Relaxed structures from a DFT study of these cases:
- an N vacancy with added 2 F near the interface of Si3N4 on Si(001)
- an N vacancy near the interface of Si3N4 on Si(001)

They can include metastable forms and reference structures, such as a clean host or a free molecule. Learned potentials proposed many of the starting structures, and made any amorphous part.

A periodic cell (F2H18N71Si163, charge -1), relaxed in r2SCAN:
254
Lattice="11.5491 0 0 0 11.5491 0 0.5542 0.4135 28.1478" pbc="T T T"
N 6.85 3.529 0.024
Si 6.557 8.949 0.047
N 11.387 5.023 0.089
N 6.552 10.637 0.124
H 0.094 5.987 0.267
N 4.029 3.924 0.467
N 4.153 0.226 0.575
Si 9.706 0.45 0.804
Si 9.913 4.554 0.985
Si 9.707 8.459 0.981
Si 2.47 3.455 1.146
Si 5.632 3.794 1.214
Si 2.546 11.515 1.239
Si 2.816 7.72 1.321
Si 5.643 11.413 1.413
Si 5.209 7.829 1.546
Si 9.964 2.363 2.217
Si 2.123 5.661 2.339
Si 9.764 6.384 2.382
Si 5.882 5.803 2.508
Si 9.625 10.199 2.488
Si 5.992 1.914 2.575
Si 2.165 9.63 2.571
Si 2.265 1.8 2.703
Si 5.716 9.674 2.928
Si 8.036 2.156 3.722
Si 0.187 6.052 3.698
Si 0.203 2.142 3.782
Si 7.871 6.042 3.774
Si 0.103 9.877 3.76
Si 3.964 5.768 3.885
Si 4.145 1.924 4.05
Si 7.823 9.841 3.956
Si 3.84 9.727 4.217
Si 0.194 4.101 5.101
Si 7.935 4.07 5.115
Si 0.177 7.922 5.138
Si 0.175 0.217 5.183
Si 7.898 0.265 5.222
Si 7.857 7.879 5.243
Si 4.05 3.92 5.294
Si 3.954 7.695 5.317
Si 4.009 0.116 5.486
Si 9.844 4.048 6.504
Si 9.821 7.853 6.546
Si 9.823 0.173 6.584
Si 2.071 4.023 6.561
Si 6.022 4.022 6.551
Si 2.029 7.841 6.614
Si 5.936 7.833 6.599
Si 2.02 0.196 6.682
Si 6.016 0.181 6.676
Si 9.834 2.139 7.901
Si 5.977 5.919 7.947
Si 9.838 5.936 7.917
Si 9.826 9.77 7.935
Si 2.052 2.144 7.983
Si 5.985 2.139 7.97
Si 2.07 5.923 7.957
Si 2.08 9.765 7.972
Si 5.984 9.755 7.968
Si 4.022 2.143 9.293
Si 7.929 2.136 9.287
Si 11.702 2.142 9.347
Si 4.025 5.949 9.285
Si 7.911 5.926 9.274
Si 11.728 5.927 9.333
Si 7.909 9.745 9.317
Si 11.729 9.748 9.347
Si 4.034 9.773 9.302
Si 4.035 0.178 10.603
Si 7.915 0.186 10.592
Si 11.736 0.172 10.634
Si 7.913 4.045 10.678
Si 4.021 4.058 10.677
Si 11.736 4.054 10.736
Si 4.036 7.845 10.69
Si 7.913 7.806 10.673
Si 11.748 7.819 10.735
Si 5.98 0.208 11.918
Si 2.124 0.192 11.971
Si 5.961 4.059 12.008
Si 5.987 7.825 12.027
Si 9.813 11.667 11.968
Si 2.132 4.078 12.093
Si 9.812 4.057 12.074
Si 9.803 7.778 12.068
Si 2.135 7.852 12.113
Si 6.041 9.831 13.238
Si 5.908 2.115 13.309
Si 9.837 2.057 13.276
Si 9.811 9.738 13.327
Si 2.17 2.103 13.358
Si 2.103 9.857 13.367
Si 5.963 5.923 13.461
Si 2.166 5.945 13.575
Si 9.82 5.918 13.551
Si 7.88 2.005 14.537
Si 4.131 9.997 14.534
Si 11.758 2.031 14.619
Si 7.9 9.739 14.678
Si 11.708 9.79 14.714
Si 4.049 2.22 14.798
Si 7.841 5.857 14.896
Si 11.761 5.943 14.946
Si 4.143 6.004 14.973
Si 4.173 8.192 15.944
Si 7.891 11.716 15.957
Si 11.586 11.725 16.025
Si 4.1 0.254 16.054
Si 7.896 3.747 16.06
Si 11.735 3.832 16.092
Si 7.797 7.868 16.151
Si 11.866 7.971 16.213
Si 4.118 4.026 16.409
Si 2.076 11.028 16.847
H 9.638 9.775 17.171
Si 9.811 3.162 17.286
Si 9.777 8.28 17.296
Si 2.362 8.654 17.332
Si 9.69 0.701 17.372
Si 6.044 11.7 17.377
Si 5.922 8.518 17.454
Si 6.185 3.25 17.622
Si 2.015 3.772 17.572
F 2.481 2.349 18.198
N 6.074 10.129 18.168
N 6.265 1.569 18.446
N 2.11 10.143 18.356
N 2.767 7.41 18.548
N 5.656 7.376 18.749
H 6.389 6.678 18.838
F 0.528 0.98 18.853
N 9.776 4.017 18.869
H 11.583 7.23 18.944
H 6.813 10.081 18.883
N 6.641 4.336 18.959
N 1.31 4.573 18.988
Si 4.171 6.842 19.405
N 4.001 5.102 19.459
N 11.063 9.928 19.541
Si 1.367 7.368 19.559
Si 9.803 8.685 19.606
Si 9.796 11.138 19.551
Si 8.214 4.066 19.687
Si 11.304 4.213 19.741
Si 1.206 10.171 19.822
N 8.62 9.969 20.07
Si 6.389 1.689 20.21
Si 5.351 4.293 20.19
Si 2.455 4.935 20.294
Si 11.894 1.174 20.445
N 7.792 2.628 20.648
N 11.902 2.837 20.646
N 1.621 8.755 20.59
N 5.079 2.699 20.708
N 10.296 0.653 20.776
N 1.742 6.368 20.856
H 3.949 10.269 20.89
H 9.667 1.406 21.045
N 9.288 7.738 20.999
N 1.454 11.506 20.985
N 8.378 5.055 21.101
H 6.072 8.644 21.068
N 4.159 7.177 21.2
N 10.952 5.067 21.255
N 5.971 0.549 21.5
H 6.492 5.792 21.599
Si 2.583 7.754 21.551
Si 8.301 9.167 21.595
N 5.769 5.086 21.676
Si 9.595 6.142 21.686
N 3.062 4.373 21.829
N 6.575 9.184 21.773
N 3.954 10.399 21.905
Si 8.239 3.616 22.025
Si 11.211 3.52 22.053
Si 4.865 1.782 22.156
Si 4.274 5.706 22.217
Si 5.674 10.563 22.296
Si 2.62 11.463 22.301
N 3.156 1.564 22.394
N 9.741 2.848 22.433
H 11.588 8.722 22.436
Si 2.489 3.099 22.843
H 11.009 11.479 22.823
N 11.306 7.976 23.062
N 2.417 8.082 23.147
N 0.795 3.03 23.207
N 8.943 9.528 23.223
N 9.288 6.406 23.427
N 7.931 3.815 23.747
N 5.428 2.027 23.816
Si 9.811 8.084 23.826
N 10.883 11.494 23.835
N 8.208 0.945 23.859
Si 9.064 2.431 23.933
N 4.21 5.938 23.925
Si 1.099 7.43 23.942
N 2.106 10.83 23.883
N 6.036 10.819 24.008
N 1.346 5.785 24.097
Si 9.212 11.072 24.173
H 4.439 7.919 24.252
Si 6.573 0.877 24.444
N 3.06 3.522 24.385
Si 2.666 9.233 24.364
H 0.583 5.274 24.532
Si 8.378 5.332 24.492
Si 2.814 5.198 24.749
N 4.301 8.806 24.727
Si 11.961 2.734 24.837
Si 0.781 11.523 24.806
N 7.031 6.307 24.897
Si 5.487 5.633 25.025
N 10.254 2.505 25.088
Si 4.451 2.789 25.067
Si 5.555 9.766 25.297
N 1.395 8.413 25.356
N 1.268 1.48 25.545
N 10.087 8.391 25.558
N 5.226 4.13 25.794
N 11.936 4.077 25.9
N 8.79 10.83 25.852
N 9.109 4.89 26.022
N 6.568 1.009 26.19
N 11.869 10.701 26.177
N 3.911 1.723 26.314
Si 10.297 3.723 26.259
N 6.975 8.836 26.292
Si 11.652 9.022 26.281
Si 8.811 9.22 26.356
N 2.802 5.332 26.491
Si 6.755 7.074 26.455
N 4.747 10.577 26.532
N 5.184 6.508 26.582
Si 2.292 1.71 26.942
Si 5.029 0.634 27.002
H 4.04 10.034 27.01
Si 7.995 11.934 27.029
Si 4.43 5.052 27.074
Si 1.405 4.568 27.158
H 10.257 3.261 27.643
Si 8.575 5.084 27.689
N 7.781 6.583 27.699
Si 11.993 11.061 27.849
N 9.035 1.32 27.896
N 2.044 3.175 27.94
H 2.992 8.321 28.038
N 11.602 9.226 28.05
N 2.032 11.876 28
H 7.742 2.975 28.113
H 8.377 7.313 28.079
N 8.839 8.999 28.068

A periodic cell (F2H18N71Si163, charge -1), relaxed in r2SCAN:
254
Lattice="11.5491 0 0 0 11.5491 0 0.5542 0.4135 28.1478" pbc="T T T"
N 6.854 3.533 0.021
Si 6.557 8.953 0.044
N 11.391 5.029 0.096
N 6.549 10.64 0.119
H 0.103 5.99 0.28
N 4.032 3.922 0.467
N 4.154 0.228 0.573
Si 9.706 0.452 0.799
Si 9.913 4.561 0.985
Si 9.707 8.462 0.978
Si 2.474 3.454 1.147
Si 5.637 3.794 1.211
Si 2.548 11.515 1.238
Si 2.819 7.719 1.316
Si 5.644 11.416 1.409
Si 5.212 7.83 1.543
Si 9.967 2.366 2.212
Si 2.128 5.66 2.336
Si 9.767 6.39 2.381
Si 5.886 5.804 2.503
Si 9.629 10.202 2.484
Si 5.997 1.914 2.57
Si 2.169 9.629 2.568
Si 2.269 1.798 2.701
Si 5.72 9.676 2.924
Si 8.041 2.156 3.716
Si 0.192 6.052 3.693
Si 0.206 2.141 3.776
Si 7.874 6.042 3.769
Si 0.107 9.876 3.757
Si 3.969 5.766 3.88
Si 4.151 1.924 4.045
Si 7.827 9.841 3.951
Si 3.844 9.726 4.213
Si 0.201 4.099 5.093
Si 7.941 4.069 5.108
Si 0.183 7.919 5.133
Si 0.18 0.218 5.178
Si 7.904 0.265 5.216
Si 7.863 7.879 5.236
Si 4.057 3.919 5.289
Si 3.961 7.693 5.311
Si 4.015 0.116 5.48
Si 6.031 4.022 6.545
Si 9.851 4.042 6.493
Si 9.827 7.848 6.538
Si 9.829 0.172 6.579
Si 2.078 4.021 6.553
Si 2.036 7.838 6.607
Si 5.943 7.831 6.591
Si 2.027 0.196 6.676
Si 6.023 0.183 6.667
Si 9.84 2.139 7.897
Si 5.988 5.918 7.941
Si 9.847 5.926 7.905
Si 9.835 9.764 7.924
Si 2.061 2.144 7.977
Si 5.995 2.139 7.964
Si 2.079 5.919 7.95
Si 2.089 9.763 7.962
Si 5.989 9.756 7.954
Si 4.033 2.144 9.285
Si 7.936 2.135 9.286
Si 11.711 2.139 9.339
Si 0.185 5.918 9.321
Si 4.037 5.945 9.275
Si 7.926 5.916 9.266
Si 0.19 9.742 9.335
Si 7.914 9.742 9.296
Si 4.043 9.771 9.291
Si 4.048 0.176 10.589
Si 7.927 0.176 10.576
Si 11.748 0.166 10.621
Si 7.925 7.804 10.646
Si 7.914 4.043 10.684
Si 11.745 4.049 10.731
Si 4.032 4.058 10.672
Si 4.05 7.841 10.677
Si 11.757 7.811 10.718
Si 5.995 0.193 11.9
Si 2.138 0.192 11.956
Si 5.96 4.05 12.024
Si 6.008 7.796 12.005
Si 9.809 7.805 12.048
Si 9.824 11.672 11.954
Si 2.143 4.076 12.085
Si 9.822 4.058 12.071
Si 2.146 7.83 12.093
Si 6.089 9.799 13.197
Si 2.181 2.099 13.345
Si 5.924 2.087 13.304
Si 9.848 2.053 13.271
Si 2.127 9.839 13.325
Si 9.846 9.758 13.333
Si 5.945 5.917 13.485
Si 9.799 5.947 13.513
Si 2.168 5.938 13.575
Si 7.895 1.987 14.534
Si 4.176 9.913 14.46
Si 11.774 2.025 14.605
Si 7.925 9.733 14.671
Si 11.748 9.85 14.71
Si 4.065 2.102 14.776
Si 7.843 5.843 14.888
Si 11.723 6.004 14.893
Si 4.119 5.933 15.027
Si 11.636 3.873 16.003
Si 4.168 8.196 15.966
Si 4.124 11.657 15.995
Si 7.95 11.704 15.96
Si 7.885 3.729 16.059
Si 7.816 7.853 16.138
Si 11.814 11.756 16.068
Si 0.333 8.04 16.208
Si 4.112 3.815 16.444
F 2.073 5.837 16.922
H 9.605 9.798 17.182
Si 9.794 0.672 17.327
Si 9.802 3.138 17.278
Si 9.788 8.306 17.289
Si 2.269 0.258 17.352
Si 1.925 4.268 17.371
Si 2.414 8.746 17.423
Si 6.079 11.665 17.353
Si 5.949 8.508 17.464
Si 6.19 3.196 17.627
N 6.115 10.11 18.174
N 2.121 10.255 18.314
N 6.284 1.532 18.443
N 2.85 7.557 18.639
H 6.413 6.642 18.811
N 5.71 7.376 18.776
F 0.438 1.087 18.897
N 9.785 3.979 18.873
N 6.643 4.311 18.945
H 11.658 7.229 18.866
H 6.86 10.066 18.883
N 1.326 4.477 19.016
N 4.008 5.134 19.448
Si 4.216 6.874 19.441
N 11.072 9.94 19.525
Si 9.801 11.152 19.539
Si 1.395 7.404 19.56
Si 9.809 8.696 19.6
Si 8.216 4.047 19.684
Si 11.307 4.174 19.759
Si 1.213 10.189 19.804
N 8.627 9.974 20.058
Si 6.384 1.679 20.204
Si 5.348 4.292 20.172
Si 2.467 4.93 20.283
Si 11.861 1.181 20.502
N 1.603 8.781 20.609
N 7.783 2.621 20.657
N 5.067 2.695 20.689
N 11.892 2.834 20.708
N 10.271 0.631 20.817
N 1.755 6.376 20.832
H 3.951 10.287 20.881
N 9.292 7.745 20.992
H 6.089 8.667 21.04
N 1.452 11.519 20.972
H 9.634 1.377 21.088
N 8.375 5.053 21.09
N 4.171 7.185 21.226
N 10.951 5.074 21.255
N 5.96 0.552 21.5
H 6.491 5.785 21.588
Si 2.589 7.766 21.552
Si 8.306 9.177 21.587
N 5.767 5.08 21.664
Si 9.59 6.146 21.675
N 3.061 4.377 21.825
N 6.579 9.195 21.762
N 3.948 10.402 21.898
Si 8.225 3.622 22.028
Si 4.855 1.788 22.148
Si 11.199 3.544 22.086
Si 4.278 5.704 22.222
Si 5.671 10.566 22.293
Si 2.617 11.467 22.296
N 3.146 1.57 22.393
N 9.729 2.863 22.447
H 11.591 8.708 22.418
Si 2.479 3.106 22.845
H 11.003 11.474 22.825
N 11.306 7.979 23.063
N 2.413 8.08 23.149
N 0.789 3.049 23.233
N 8.943 9.536 23.217
N 9.278 6.413 23.418
N 5.422 2.03 23.81
N 7.914 3.825 23.751
Si 9.808 8.089 23.82
N 10.88 11.502 23.837
N 8.203 0.952 23.858
Si 9.05 2.443 23.943
N 4.211 5.937 23.928
Si 1.096 7.431 23.944
N 2.101 10.832 23.877
N 6.032 10.82 24.005
N 1.344 5.786 24.104
H 4.437 7.922 24.248
Si 9.209 11.079 24.17
Si 6.567 0.88 24.439
N 3.061 3.526 24.384
Si 2.662 9.235 24.362
H 0.584 5.276 24.544
Si 8.372 5.343 24.489
N 4.298 8.809 24.723
Si 2.813 5.2 24.752
Si 0.779 11.527 24.805
Si 11.952 2.736 24.854
N 7.027 6.318 24.898
Si 5.487 5.635 25.028
N 10.242 2.511 25.098
Si 4.45 2.792 25.065
Si 5.552 9.769 25.295
N 1.394 8.415 25.356
N 1.264 1.482 25.55
N 10.084 8.394 25.553
N 5.227 4.13 25.795
N 8.787 10.834 25.848
N 11.928 4.079 25.915
N 9.107 4.905 26.019
N 6.565 1.012 26.186
N 11.869 10.702 26.175
N 3.909 1.726 26.312
Si 10.287 3.733 26.264
N 6.972 8.841 26.291
Si 11.649 9.023 26.279
Si 8.809 9.224 26.352
N 2.802 5.332 26.495
Si 6.752 7.079 26.457
N 4.742 10.579 26.529
N 5.182 6.509 26.584
Si 2.292 1.712 26.945
Si 5.027 0.636 27
H 4.039 10.036 27.01
Si 7.993 11.937 27.025
Si 4.431 5.052 27.076
Si 1.405 4.571 27.166
H 10.23 3.268 27.647
Si 8.575 5.094 27.688
N 7.777 6.589 27.702
Si 11.993 11.062 27.847
N 9.033 1.32 27.895
N 2.046 3.176 27.943
H 2.995 8.319 28.033
N 11.602 9.228 28.048
N 2.033 11.876 28
H 7.749 2.98 28.109
H 8.374 7.32 28.079
N 8.839 9.004 28.064

A periodic cell (F2H18N71Si163, charge -1), relaxed in r2SCAN:
254
Lattice="11.5491 0 0 0 11.5491 0 0.5542 0.4135 28.1478" pbc="T T T"
N 6.854 3.532 0.026
Si 6.563 8.952 0.049
N 11.394 5.027 0.091
N 6.558 10.64 0.125
H 0.097 5.992 0.267
N 4.034 3.928 0.468
N 4.159 0.229 0.577
Si 9.711 0.453 0.806
Si 9.919 4.557 0.986
Si 9.714 8.463 0.983
Si 2.475 3.459 1.148
Si 5.638 3.797 1.216
Si 2.552 11.519 1.241
Si 2.82 7.724 1.322
Si 5.649 11.417 1.414
Si 5.213 7.833 1.547
Si 9.969 2.366 2.22
Si 2.128 5.664 2.341
Si 9.769 6.387 2.382
Si 5.887 5.807 2.509
Si 9.63 10.203 2.489
Si 5.997 1.917 2.577
Si 2.17 9.634 2.573
Si 2.27 1.803 2.704
Si 5.72 9.678 2.929
Si 8.041 2.16 3.724
Si 0.191 6.056 3.7
Si 0.208 2.146 3.784
Si 7.875 6.046 3.775
Si 0.107 9.881 3.762
Si 3.968 5.772 3.886
Si 7.827 9.845 3.957
Si 4.15 1.928 4.052
Si 3.844 9.731 4.219
Si 0.198 4.105 5.103
Si 7.939 4.075 5.117
Si 0.181 7.925 5.139
Si 0.179 0.221 5.185
Si 7.902 0.269 5.224
Si 7.862 7.883 5.244
Si 4.054 3.924 5.295
Si 3.959 7.699 5.319
Si 4.013 0.12 5.488
Si 9.848 4.052 6.505
Si 9.825 7.858 6.548
Si 9.827 0.177 6.586
Si 2.076 4.027 6.562
Si 6.027 4.026 6.553
Si 2.033 7.845 6.616
Si 5.94 7.837 6.6
Si 2.024 0.2 6.684
Si 6.021 0.185 6.678
Si 9.838 2.143 7.903
Si 5.981 5.924 7.949
Si 9.842 5.94 7.919
Si 9.83 9.774 7.937
Si 2.056 2.148 7.985
Si 5.989 2.144 7.972
Si 2.074 5.927 7.959
Si 2.084 9.769 7.974
Si 5.988 9.759 7.97
Si 4.026 2.147 9.296
Si 7.933 2.14 9.289
Si 11.706 2.146 9.349
Si 0.183 5.931 9.335
Si 7.915 5.931 9.276
Si 4.029 5.953 9.287
Si 7.913 9.75 9.319
Si 0.184 9.752 9.349
Si 4.038 9.778 9.304
Si 4.039 0.182 10.605
Si 7.92 0.19 10.594
Si 11.74 0.176 10.636
Si 7.917 4.049 10.68
Si 4.025 4.062 10.679
Si 11.741 4.058 10.738
Si 4.041 7.849 10.692
Si 7.917 7.81 10.675
Si 11.753 7.823 10.736
Si 5.984 0.213 11.92
Si 2.128 0.196 11.973
Si 5.966 4.063 12.01
Si 5.991 7.83 12.029
Si 9.818 11.671 11.97
Si 2.136 4.082 12.095
Si 9.816 4.061 12.076
Si 9.807 7.782 12.07
Si 2.14 7.856 12.115
Si 6.045 9.835 13.24
Si 5.912 2.119 13.311
Si 9.842 2.061 13.278
Si 9.815 9.742 13.329
Si 2.174 2.107 13.36
Si 2.108 9.861 13.37
Si 5.968 5.927 13.463
Si 2.171 5.949 13.578
Si 9.824 5.922 13.553
Si 7.884 2.009 14.539
Si 4.135 10 14.536
Si 11.763 2.034 14.621
Si 7.904 9.743 14.68
Si 11.712 9.793 14.716
Si 4.054 2.224 14.8
Si 7.846 5.861 14.898
Si 11.766 5.946 14.948
Si 4.148 6.008 14.975
Si 4.177 8.195 15.946
Si 7.896 11.72 15.959
Si 11.591 11.728 16.027
Si 4.105 0.258 16.056
Si 7.9 3.751 16.062
Si 11.74 3.836 16.094
Si 7.801 7.872 16.152
Si 0.322 7.974 16.215
Si 4.122 4.029 16.411
Si 2.081 11.031 16.849
H 9.643 9.779 17.172
Si 9.816 3.165 17.288
Si 9.782 8.284 17.298
Si 2.368 8.657 17.335
Si 9.695 0.704 17.374
Si 6.049 11.703 17.38
Si 5.927 8.521 17.456
Si 6.19 3.253 17.624
Si 2.02 3.773 17.575
F 2.489 2.352 18.204
N 6.079 10.132 18.17
N 6.271 1.573 18.449
N 2.116 10.146 18.358
N 2.772 7.414 18.551
H 6.395 6.682 18.84
N 5.661 7.38 18.751
F 0.533 0.983 18.854
N 9.781 4.019 18.871
H 11.587 7.233 18.947
H 6.819 10.084 18.885
N 6.646 4.339 18.961
N 1.316 4.577 18.99
Si 4.177 6.846 19.407
N 4.006 5.106 19.46
N 11.068 9.932 19.542
Si 1.371 7.372 19.562
Si 9.809 8.688 19.608
Si 9.801 11.141 19.552
Si 8.219 4.069 19.689
Si 11.309 4.216 19.743
Si 1.211 10.174 19.824
N 8.626 9.972 20.072
Si 6.394 1.693 20.212
Si 5.356 4.297 20.192
Si 2.461 4.939 20.296
Si 11.9 1.178 20.446
N 11.908 2.84 20.648
N 1.625 8.759 20.593
N 7.798 2.63 20.65
N 5.085 2.703 20.71
N 10.302 0.656 20.778
N 1.747 6.372 20.858
H 3.955 10.273 20.892
H 9.672 1.41 21.042
N 9.293 7.741 21.002
N 1.46 11.51 20.986
N 8.383 5.058 21.103
H 6.079 8.649 21.067
N 4.165 7.181 21.202
N 10.958 5.07 21.257
N 5.976 0.552 21.502
H 6.497 5.797 21.6
Si 2.589 7.758 21.553
Si 8.307 9.17 21.597
N 5.775 5.091 21.678
Si 9.6 6.146 21.688
N 3.068 4.377 21.83
N 6.58 9.187 21.774
N 3.959 10.403 21.906
Si 8.245 3.619 22.027
Si 11.217 3.524 22.054
Si 4.87 1.786 22.158
Si 4.28 5.71 22.219
Si 5.679 10.566 22.298
Si 2.626 11.467 22.302
N 3.162 1.567 22.396
N 9.747 2.852 22.435
H 11.594 8.725 22.436
Si 2.495 3.102 22.845
H 11.014 11.486 22.824
N 11.312 7.981 23.065
N 2.424 8.085 23.15
N 0.801 3.033 23.208
N 8.948 9.531 23.225
N 9.294 6.41 23.429
N 7.937 3.818 23.749
N 5.433 2.031 23.818
Si 9.817 8.087 23.828
N 10.889 11.498 23.837
N 8.214 0.949 23.861
Si 9.07 2.435 23.936
N 4.216 5.941 23.927
Si 1.106 7.434 23.944
N 2.112 10.834 23.884
N 6.042 10.822 24.01
N 1.352 5.789 24.098
Si 9.218 11.075 24.174
H 4.445 7.922 24.255
Si 6.579 0.881 24.445
N 3.066 3.525 24.386
Si 2.672 9.237 24.366
H 0.589 5.278 24.533
Si 8.384 5.336 24.494
N 4.308 8.81 24.729
Si 11.967 2.738 24.839
Si 2.82 5.202 24.75
Si 0.787 11.527 24.807
N 7.037 6.311 24.899
Si 5.493 5.636 25.027
N 10.26 2.509 25.09
Si 4.457 2.792 25.069
Si 5.561 9.77 25.299
N 1.402 8.417 25.358
N 1.273 1.484 25.546
N 10.093 8.395 25.559
N 5.232 4.133 25.796
N 11.941 4.082 25.901
N 8.796 10.834 25.854
N 9.115 4.894 26.024
N 6.574 1.013 26.192
N 11.875 10.704 26.178
N 3.916 1.727 26.316
Si 10.303 3.728 26.261
N 6.981 8.839 26.294
Si 11.658 9.025 26.283
Si 8.818 9.224 26.358
N 2.809 5.336 26.493
Si 6.762 7.077 26.457
N 4.752 10.58 26.534
N 5.19 6.511 26.583
Si 2.297 1.714 26.944
Si 5.035 0.637 27.004
H 4.049 10.036 27.015
Si 8.001 11.937 27.031
Si 4.436 5.056 27.076
Si 1.411 4.572 27.16
H 10.264 3.264 27.645
Si 8.58 5.087 27.691
N 7.787 6.586 27.702
Si 11.999 11.065 27.85
N 9.04 1.323 27.898
N 2.05 3.179 27.941
H 2.996 8.324 28.039
N 2.038 11.88 28.002
H 7.748 2.979 28.116
H 8.383 7.316 28.082
N 8.845 9.003 28.069
N 11.608 9.23 28.052
